Relaxed crystal structures

TiCd (P4/nmm), relaxed in r2SCAN:
{"group": "P4/nmm", "origin": 2, "cell": {"a": 2.885, "c": 9.003}, "sites": [["Ti", "2c", 0.25, 0.25, 0.1092], ["Cd", "2c", 0.25, 0.25, 0.6332]]}

TiFeNi2 (P4/mmm), relaxed in r2SCAN:
{"group": "P4/mmm", "cell": {"a": 3.587, "c": 3.657}, "sites": [["Ti", "1a", 0, 0, 0], ["Fe", "1c", 0.5, 0.5, 0], ["Ni", "2e", 0, 0.5, 0.5]]}

TiCoIrPd (Pmmm), relaxed in r2SCAN:
{"group": "Pmmm", "cell": {"a": 3.878, "b": 3.88, "c": 3.662}, "sites": [["Ti", "1a", 0, 0, 0], ["Co", "1f", 0.5, 0.5, 0], ["Ir", "1g", 0, 0.5, 0.5], ["Pd", "1d", 0.5, 0, 0.5]]}

TiCo2Pd (P4/mmm), relaxed in r2SCAN:
{"group": "P4/mmm", "cell": {"a": 3.677, "c": 3.802}, "sites": [["Ti", "1a", 0, 0, 0], ["Pd", "1c", 0.5, 0.5, 0], ["Co", "2e", 0, 0.5, 0.5]]}
